Relaxed structures: P-6m2 MoP(10-11) on R3c LiTaO3(11-20)

6 cells of MoP(10-11) on 2 of LiTaO3(11-20), with [11-2-3] along [1-100]; the film is strained by +2.5% and −3.4% in the plane and +0.5% along its normal. The learned potential PET-MAD placed the film on the substrate, for up to three pairs of terminations. DFT then relaxed up to 6 Å on each side of the interface, with the rest of the substrate held and the rest of the film rigid, and the same atoms of each slab alone.

The interface (32 Li, 36 Mo, 96 O, 36 P and 32 Ta atoms), relaxed in r2SCAN+rVV10:
232
Lattice="-4.7931 7.4462 0 -6.1141 -7.4462 0 0 0 46.08" pbc="T T F"
O -4.386 -2.174 6.617
O -3.725 5.272 6.617
O -9.509 1.202 7.109
O -4.055 1.202 7.109
O -6.535 -3.993 7.331
O -5.874 3.453 7.331
Ta -5.689 -2.238 7.788
Ta -5.029 5.208 7.788
O -6.241 -0.312 7.924
O -0.787 -0.312 7.924
Ta -6.19 -5.823 7.995
Li -8.206 0.148 8.027
Li -2.752 0.148 8.027
Ta -5.529 1.623 7.995
Li -8.445 -3.738 8.067
Li -7.785 3.708 8.067
O -7.508 1.908 8.918
O -2.054 1.908 8.918
O -4.548 -2.78 9.16
O -3.887 4.666 9.16
O -7.269 -2.586 9.474
O -6.608 4.86 9.474
O -5.458 -5.52 9.685
O -4.797 1.926 9.685
O -8.823 -0.293 9.922
O -3.37 -0.293 9.922
Li -5.809 -3.626 10.542
Li -5.148 3.82 10.542
Ta -8.673 -2.092 10.585
Ta -3.219 -2.092 10.585
Ta -8.343 1.626 10.579
Ta -2.889 1.626 10.579
Li -10.758 0.046 10.762
Li -5.304 0.046 10.762
O -3.566 -4.036 11.232
O -2.906 3.411 11.232
O -5.083 -1.743 11.523
O -4.422 5.703 11.523
O -6.853 0.999 11.58
O -1.4 0.999 11.58
O -9.596 1.03 12.147
O -4.142 1.03 12.147
O -7.796 -1.743 12.237
O -2.342 -1.743 12.237
O -6.329 -4.015 12.503
O -5.669 3.431 12.503
Ta -6.311 -5.818 13.156
Li -8.477 -3.702 13.156
Ta -5.981 -2.094 13.156
Li -8.147 0.021 13.156
Li -2.694 0.021 13.156
Ta -5.65 1.629 13.156
Li -7.817 3.745 13.156
Ta -5.32 5.352 13.156
O -5.999 -0.292 13.809
O -0.545 -0.292 13.809
O -7.463 1.983 14.065
O -2.01 1.983 14.065
O -4.454 -2.692 14.15
O -3.794 4.754 14.15
O -7.181 -2.692 14.718
O -6.521 4.754 14.718
O -5.397 -5.463 14.804
O -4.737 1.983 14.804
O -8.726 -0.292 15.059
O -3.272 -0.292 15.059
Li -5.751 -3.702 15.712
Ta -8.707 -2.095 15.712
Ta -3.254 -2.095 15.712
Li -10.874 0.021 15.712
Li -5.42 0.021 15.712
Ta -8.377 1.629 15.712
Ta -2.924 1.629 15.712
Li -5.09 3.745 15.712
O -3.602 -4.015 16.366
O -2.942 3.431 16.366
O -5.067 -1.74 16.621
O -4.406 5.706 16.621
O -6.851 1.031 16.707
O -1.397 1.031 16.707
O -9.578 1.031 17.274
O -4.124 1.031 17.274
O -7.794 -1.74 17.36
O -2.34 -1.74 17.36
O -6.329 -4.015 17.615
O -5.669 3.431 17.615
Ta -6.311 -5.818 18.269
Li -8.477 -3.702 18.269
Ta -5.981 -2.094 18.269
Li -8.147 0.021 18.269
Li -2.694 0.021 18.269
Ta -5.65 1.629 18.269
Li -7.817 3.745 18.269
Ta -5.32 5.352 18.269
O -5.999 -0.292 18.922
O -0.545 -0.292 18.922
O -7.463 1.983 19.177
O -2.01 1.983 19.177
O -4.454 -2.692 19.263
O -3.794 4.754 19.263
O -7.181 -2.692 19.831
O -6.521 4.754 19.831
O -5.397 -5.463 19.916
O -4.737 1.983 19.916
O -8.726 -0.292 20.172
O -3.272 -0.292 20.172
Li -5.751 -3.702 20.825
Ta -8.707 -2.095 20.825
Ta -3.254 -2.095 20.825
Li -10.874 0.021 20.825
Li -5.42 0.021 20.825
Ta -8.377 1.629 20.825
Ta -2.924 1.629 20.825
Li -5.09 3.745 20.825
O -3.602 -4.015 21.478
O -2.942 3.431 21.478
O -5.047 -1.749 21.79
O -6.857 1.024 21.807
O -1.392 1.047 21.799
O -4.395 5.68 21.768
O -2.347 -1.702 22.443
O -9.584 1 22.382
O -4.125 1.001 22.398
O -7.805 -1.766 22.487
O -6.267 -4.012 22.734
O -5.616 3.409 22.693
Li -8.069 0.025 23.239
Ta -6.298 -5.815 23.359
Li -8.524 -3.636 23.386
Ta -5.957 -2.091 23.431
Li -2.711 0.003 23.389
Ta -5.623 1.643 23.381
Ta -5.375 5.339 23.407
Li -3.135 -3.654 23.51
O -6.092 -0.278 24.028
O -0.64 -0.282 24.014
O -7.536 1.922 24.229
O -2.06 2.022 24.228
O -4.558 -2.501 24.634
O -3.904 4.818 24.558
O -6.647 4.624 24.758
O -7.234 -2.833 24.913
O -5.388 -5.429 24.979
O -4.757 1.966 25.038
O -9.078 -0.346 25.591
O -3.384 -0.203 25.574
Li -5.367 0.17 25.826
Li -5.162 3.736 25.83
Li -5.7 -3.702 25.91
Li -0.189 -0.201 25.897
Ta -8.382 1.553 25.859
Ta -2.753 1.624 25.928
Ta -8.614 -2.155 25.997
Ta -3.036 -2.073 26.198
O -3.498 -4.05 26.479
O -6.934 0.834 26.726
O -1.1 1.313 26.716
O -3.148 3.391 26.73
O -1.279 -1.559 26.758
O -7.156 -1.644 27.233
P -4.387 -1.414 28.517
Mo -6.109 -6.235 28.586
Mo -3.919 -3.749 28.588
Mo -6.406 -0.103 28.557
Mo -8.35 -2.518 28.693
Mo -1.987 -1.413 28.671
Mo -4.31 2.452 28.718
P -6.346 -3.926 28.83
P -8.979 -0.15 28.827
P -2.46 0.936 28.883
P -6.691 2.312 28.893
P -4.704 4.761 28.954
Mo -3.945 0.097 30.639
Mo -8.328 1.403 30.641
Mo -5.893 -2.341 30.652
Mo -1.864 2.632 30.673
Mo -6.28 3.869 30.73
Mo -4.207 6.366 30.696
P -6.02 -6.184 30.997
P -3.944 -3.717 31.021
P -6.383 -0.02 30.974
P -8.365 -2.495 31.085
P -1.922 -1.244 31.073
P -4.303 2.444 31.054
Mo -5.447 -4.636 32.773
Mo -3.413 -2.161 32.794
Mo -7.822 -0.908 32.794
Mo -1.352 0.331 32.795
Mo -5.811 1.541 32.785
Mo -3.771 4.038 32.8
P -5.864 -2.308 33.111
P -3.824 0.171 33.099
P -8.275 1.424 33.1
P -1.793 2.657 33.109
P -6.23 3.884 33.141
P -4.172 6.378 33.124
Mo -7.35 -3.222 34.881
Mo -5.312 -0.74 34.881
Mo -9.747 0.501 34.881
Mo -3.274 1.742 34.881
Mo -7.709 2.983 34.881
Mo -5.671 5.465 34.881
P -5.391 -4.621 35.242
P -3.353 -2.139 35.242
P -7.788 -0.898 35.242
P -1.315 0.343 35.242
P -5.75 1.584 35.242
P -3.712 4.066 35.242
Mo -6.889 -5.515 36.978
Mo -4.851 -3.033 36.978
Mo -9.286 -1.792 36.978
Mo -2.813 -0.551 36.978
Mo -7.248 0.69 36.978
Mo -5.21 3.172 36.978
P -7.343 -3.183 37.34
P -5.305 -0.701 37.34
P -9.74 0.54 37.34
P -3.267 1.781 37.34
P -7.702 3.022 37.34
P -5.664 5.504 37.34
Mo -4.438 -5.297 38.979
Mo -2.4 -2.815 38.979
Mo -6.834 -1.574 38.979
Mo -0.362 -0.333 38.979
Mo -4.796 0.908 38.979
Mo -2.758 3.39 38.979
P -6.861 -5.431 39.486
P -4.823 -2.949 39.486
P -9.258 -1.708 39.486
P -2.785 -0.467 39.486
P -7.22 0.774 39.486
P -5.182 3.256 39.486

The strained slab of P-6m2 MoP(10-11) alone (36 Mo and 36 P atoms), relaxed in r2SCAN+rVV10:
72
Lattice="-4.7931 7.4462 0 -6.1141 -7.4462 0 0 0 24" pbc="T T F"
Mo -6.127 -6.337 6.64
P -6.525 -3.981 6.586
Mo -4.089 -3.854 6.64
Mo -8.523 -2.613 6.64
P -4.487 -1.499 6.585
Mo -2.051 -1.372 6.64
P -8.922 -0.258 6.585
Mo -6.486 -0.132 6.64
P -2.449 0.983 6.585
P -6.884 2.224 6.586
Mo -4.447 2.351 6.64
P -4.845 4.706 6.585
Mo -6.058 -2.385 8.583
Mo -4.02 0.097 8.583
Mo -8.455 1.338 8.583
Mo -1.982 2.579 8.583
Mo -6.417 3.82 8.583
Mo -4.379 6.302 8.583
P -6.106 -6.256 8.935
P -4.069 -3.774 8.935
P -8.503 -2.533 8.935
P -2.03 -1.292 8.935
P -6.465 -0.051 8.935
P -4.427 2.431 8.935
Mo -5.573 -4.682 10.698
Mo -3.535 -2.2 10.698
Mo -7.97 -0.959 10.698
Mo -1.497 0.282 10.698
Mo -5.932 1.523 10.698
Mo -3.894 4.005 10.698
P -5.998 -2.348 11.012
P -3.96 0.134 11.012
P -8.395 1.376 11.012
P -1.922 2.616 11.012
P -6.357 3.858 11.012
P -4.319 6.34 11.012
Mo -7.502 -3.254 12.782
Mo -5.464 -0.772 12.782
Mo -9.899 0.469 12.782
Mo -3.426 1.71 12.782
Mo -7.86 2.951 12.782
Mo -5.822 5.433 12.782
P -5.543 -4.653 13.142
P -3.505 -2.171 13.142
P -7.94 -0.93 13.142
P -1.467 0.311 13.142
P -5.902 1.552 13.142
P -3.864 4.035 13.142
Mo -7.041 -5.547 14.879
Mo -5.003 -3.065 14.879
Mo -9.438 -1.824 14.879
Mo -2.965 -0.583 14.879
Mo -7.399 0.659 14.879
Mo -5.361 3.141 14.879
P -7.495 -3.215 15.24
P -5.457 -0.733 15.24
P -9.892 0.508 15.24
P -3.419 1.749 15.24
P -7.854 2.99 15.24
P -5.816 5.472 15.24
Mo -4.59 -5.329 16.88
Mo -2.551 -2.847 16.88
Mo -6.986 -1.606 16.88
Mo -0.513 -0.365 16.88
Mo -4.948 0.876 16.88
Mo -2.91 3.358 16.88
P -7.013 -5.463 17.387
P -4.975 -2.981 17.387
P -9.409 -1.74 17.387
P -2.937 -0.499 17.387
P -7.372 0.742 17.387
P -5.333 3.224 17.387

The interface (32 Li, 36 Mo, 96 O, 36 P and 32 Ta atoms), relaxed in r2SCAN+rVV10:
232
Lattice="-4.7931 7.4462 0 -6.1141 -7.4462 0 0 0 46.08" pbc="T T F"
O -9.448 1.001 6.855
O -3.995 1.001 6.855
O -7.884 -2.128 6.962
O -2.43 -2.128 6.962
O -5.991 -4.053 7.088
O -5.331 3.393 7.088
Li -8.278 -0.275 7.544
Li -2.824 -0.275 7.544
Li -3.486 -3.757 7.56
Li -2.825 3.689 7.56
Ta -6.071 -5.874 7.768
Ta -5.411 1.573 7.768
Ta -6.32 -2.275 7.872
O -6.127 -0.313 7.915
O -0.673 -0.313 7.915
Ta -5.66 5.171 7.872
O -7.405 2.045 8.623
O -1.951 2.045 8.623
O -4.455 -2.614 8.798
O -3.794 4.832 8.798
O -5.363 -5.558 9.455
O -7.096 -2.736 9.503
O -4.702 1.888 9.455
O -6.435 4.71 9.503
O -8.664 -0.296 9.666
O -3.211 -0.296 9.666
Ta -8.25 1.63 10.246
Ta -2.797 1.63 10.246
Ta -8.801 -2.087 10.327
Ta -3.348 -2.087 10.327
Li -5.681 -3.799 10.411
Li -5.02 3.647 10.411
Li -10.732 0.107 10.48
Li -5.278 0.107 10.48
O -3.611 -4.04 10.963
O -2.951 3.407 10.963
O -5.047 -1.694 11.268
O -6.809 1.019 11.305
O -1.355 1.019 11.305
O -4.386 5.752 11.268
O -9.584 1.058 11.886
O -4.13 1.058 11.886
O -7.788 -1.761 11.983
O -2.334 -1.761 11.983
O -6.329 -4.015 12.246
O -5.669 3.431 12.246
Ta -6.311 -5.818 12.9
Li -8.477 -3.702 12.9
Ta -5.981 -2.094 12.9
Li -8.147 0.021 12.9
Li -2.694 0.021 12.9
Ta -5.65 1.629 12.9
Li -7.817 3.745 12.9
Ta -5.32 5.352 12.9
O -5.999 -0.292 13.553
O -0.545 -0.292 13.553
O -7.463 1.983 13.808
O -2.01 1.983 13.808
O -4.454 -2.692 13.894
O -3.794 4.754 13.894
O -5.397 -5.463 14.547
O -7.181 -2.692 14.462
O -4.737 1.983 14.547
O -6.521 4.754 14.462
O -8.726 -0.292 14.803
O -3.272 -0.292 14.803
Li -5.751 -3.702 15.456
Ta -8.707 -2.095 15.456
Ta -3.254 -2.095 15.456
Li -10.874 0.021 15.456
Li -5.42 0.021 15.456
Ta -8.377 1.629 15.456
Ta -2.924 1.629 15.456
Li -5.09 3.745 15.456
O -3.602 -4.015 16.11
O -2.942 3.431 16.11
O -5.067 -1.74 16.365
O -4.406 5.706 16.365
O -6.851 1.031 16.45
O -1.397 1.031 16.45
O -9.578 1.031 17.018
O -4.124 1.031 17.018
O -7.794 -1.74 17.104
O -2.34 -1.74 17.104
O -6.329 -4.015 17.359
O -5.669 3.431 17.359
Ta -6.311 -5.818 18.012
Li -8.477 -3.702 18.012
Ta -5.981 -2.094 18.012
Li -8.147 0.021 18.012
Li -2.694 0.021 18.012
Ta -5.65 1.629 18.012
Li -7.817 3.745 18.012
Ta -5.32 5.352 18.012
O -5.999 -0.292 18.666
O -0.545 -0.292 18.666
O -7.463 1.983 18.921
O -2.01 1.983 18.921
O -4.454 -2.692 19.007
O -3.794 4.754 19.007
O -7.181 -2.692 19.575
O -6.521 4.754 19.575
O -5.397 -5.463 19.66
O -4.737 1.983 19.66
O -8.726 -0.292 19.915
O -3.272 -0.292 19.915
Li -5.751 -3.702 20.569
Ta -8.707 -2.095 20.569
Ta -3.254 -2.095 20.569
Li -10.874 0.021 20.569
Li -5.42 0.021 20.569
Ta -8.377 1.629 20.569
Ta -2.924 1.629 20.569
Li -5.09 3.745 20.569
O -3.602 -4.015 21.222
O -2.942 3.431 21.222
O -5.066 -1.738 21.457
O -6.845 1.012 21.516
O -4.408 5.71 21.476
O -1.405 1.073 21.612
O -4.146 1.018 22.109
O -7.783 -1.782 22.215
O -2.332 -1.693 22.209
O -9.551 1.032 22.16
O -5.707 3.446 22.485
O -6.281 -4.019 22.552
Li -8.379 -3.676 22.988
Ta -5.901 -2.104 23.13
Li -2.765 0.006 23.108
Ta -5.715 1.612 23.092
Ta -5.397 5.366 23.115
Ta -6.243 -5.847 23.184
Li -8.12 0.001 23.218
Li -7.888 3.664 23.251
O -6.032 -0.311 23.763
O -0.548 -0.268 23.809
O -7.473 1.863 24.023
O -3.679 4.833 23.98
O -4.342 -2.518 24.062
O -1.973 2.125 24.083
O -4.726 1.97 24.681
O -6.344 4.846 24.749
O -5.384 -5.546 24.859
O -7.115 -2.673 24.854
O -3.131 -0.171 25.105
O -8.682 -0.333 25.254
Ta -8.835 -2.224 25.537
Li -5.506 -3.559 25.603
Ta -2.983 1.7 25.568
Li -5.855 -0.367 25.704
Li -5.818 3.166 25.733
Ta -8.326 1.625 25.849
O -3.378 -3.958 25.921
Ta -3.103 -2.002 25.893
Li -0.132 0.104 25.885
O -3.473 3.472 26.322
O -4.942 -1.868 26.442
O -6.521 1.274 26.385
O -1.523 1.555 26.846
O -4.001 5.764 26.981
P -1.922 -2.115 28.235
Mo -4.612 4.09 28.254
Mo -6.428 -4.811 28.37
P -4.062 -4.59 28.419
Mo -4.358 -2.14 28.375
Mo -2.34 0.216 28.365
Mo -6.885 1.472 28.389
Mo -8.821 -0.967 28.458
P -4.36 1.636 28.505
P -8.243 -3.297 28.619
P -6.429 -0.843 28.637
P -5.98 -7.079 28.709
Mo -7.225 3.772 30.32
Mo -6.893 -2.407 30.437
Mo -4.83 0.042 30.389
Mo -9.255 1.337 30.417
Mo -2.848 2.529 30.385
Mo -5.247 6.217 30.414
P -6.488 -4.759 30.737
P -2.387 0.194 30.741
P -4.783 3.916 30.67
P -4.412 -2.299 30.77
P -8.909 -1.007 30.811
P -6.801 1.459 30.789
Mo -4.989 -3.845 32.521
Mo -2.936 -1.372 32.514
Mo -7.376 -0.118 32.533
Mo -0.91 1.11 32.51
Mo -5.318 2.367 32.498
Mo -3.322 4.821 32.518
P -4.906 0.022 32.836
P -9.36 1.274 32.843
P -2.876 2.498 32.829
P -7.305 3.739 32.811
P -5.281 6.227 32.838
P -6.972 -2.454 32.859
Mo -7.506 -4.031 34.604
Mo -5.468 -1.549 34.604
Mo -9.903 -0.308 34.604
Mo -3.43 0.933 34.604
Mo -7.865 2.174 34.604
Mo -5.827 4.656 34.604
P -5.03 -3.873 34.965
P -2.992 -1.391 34.965
P -7.427 -0.15 34.965
P -0.954 1.091 34.965
P -5.389 2.332 34.965
P -3.351 4.814 34.965
Mo -5.57 -5.462 36.701
Mo -3.532 -2.98 36.701
Mo -7.967 -1.739 36.701
Mo -1.494 -0.498 36.701
Mo -5.929 0.744 36.701
Mo -3.891 3.226 36.701
P -7.513 -4.07 37.062
P -5.475 -1.588 37.062
P -9.909 -0.347 37.062
P -3.437 0.894 37.062
P -7.871 2.135 37.062
P -5.833 4.617 37.062
Mo -5.984 -3.197 38.702
Mo -3.946 -0.715 38.702
Mo -8.38 0.526 38.702
Mo -1.908 1.767 38.702
Mo -6.342 3.008 38.702
Mo -4.304 5.49 38.702
P -5.598 -5.545 39.209
P -3.56 -3.063 39.209
P -7.995 -1.822 39.209
P -1.522 -0.581 39.209
P -5.957 0.66 39.209
P -3.919 3.142 39.209
